Relaxed crystal structures

NaCu3Hf2O6 (P63/mcm), relaxed in r2SCAN+U:
{"group": "P6_3/mcm", "cell": {"a": 5.687, "c": 11.674}, "sites": [["Na", "2b", 0, 0, 0], ["Hf", "4d", "1/3", "2/3", 0], ["Cu", "6g", 0.3743, 0, 0.25], ["O", "12k", 0.3741, 0, 0.0924]]}

LiCu3Hf2O6 (P63/mcm), relaxed in r2SCAN+U:
{"group": "P6_3/mcm", "cell": {"a": 5.54, "c": 11.585}, "sites": [["Li", "2b", 0, 0, 0], ["Hf", "4d", "1/3", "2/3", 0], ["Cu", "6g", 0.3434, 0, 0.25], ["O", "12k", 0.3518, 0, 0.0911]]}

Cu3Sc2InO6 (P63/mcm), relaxed in r2SCAN+U:
{"group": "P6_3/mcm", "cell": {"a": 5.616, "c": 11.506}, "sites": [["In", "2b", 0, 0, 0], ["Sc", "4d", "1/3", "2/3", 0], ["Cu", "6g", 0.3423, 0, 0.25], ["O", "12k", 0.341, 0, 0.0901]]}

Cu3Sc2GaO6 (P63/mcm), relaxed in r2SCAN+U:
{"group": "P6_3/mcm", "cell": {"a": 5.424, "c": 11.451}, "sites": [["Ga", "2b", 0, 0, 0], ["Sc", "4d", "1/3", "2/3", 0], ["Cu", "6g", 0.3137, 0, 0.25], ["O", "12k", 0.3177, 0, 0.0888]]}

Cu3ScGa2O6 (P63/mcm), relaxed in r2SCAN+U:
{"group": "P6_3/mcm", "cell": {"a": 5.273, "c": 11.491}, "sites": [["Sc", "2b", 0, 0, 0], ["Ga", "4d", "1/3", "2/3", 0], ["Cu", "6g", 0.3554, 0, 0.25], ["O", "12k", 0.35, 0, 0.0886]]}

Cu3ScIn2O6 (P63/mcm), relaxed in r2SCAN+U:
{"group": "P6_3/mcm", "cell": {"a": 5.672, "c": 11.565}, "sites": [["Sc", "2b", 0, 0, 0], ["In", "4d", "1/3", "2/3", 0], ["Cu", "6g", 0.3266, 0, 0.25], ["O", "12k", 0.3265, 0, 0.0907]]}

Cu3ScGa2O6 (P-3m1), relaxed in r2SCAN+U:
{"group": "P-3m1", "cell": {"a": 3.047, "c": 17.22}, "sites": [["Sc", "1a", 0, 0, 0], ["Ga", "2d", "1/3", "2/3", 0.6649], ["Cu", "1b", 0, 0, 0.5], ["Cu", "2d", "1/3", "2/3", 0.1702], ["O", "2d", "1/3", "2/3", 0.0632], ["O", "2d", "1/3", "2/3", 0.2783], ["O", "2c", 0, 0, 0.392]]}

Cu3ScGa2O6 (C2/m), relaxed in r2SCAN+U:
{"group": "C2/m", "cell": {"a": 5.273, "b": 9.133, "c": 6.006, "beta": 107.09}, "sites": [["Sc", "2a", 0, 0, 0], ["Ga", "4g", 0, 0.3334, 0], ["Cu", "2d", 0, 0.5, 0.5], ["Cu", "4h", 0, 0.1771, 0.5], ["O", "4i", 0.4093, 0, 0.1772], ["O", "8j", 0.8847, 0.1751, 0.1773]]}
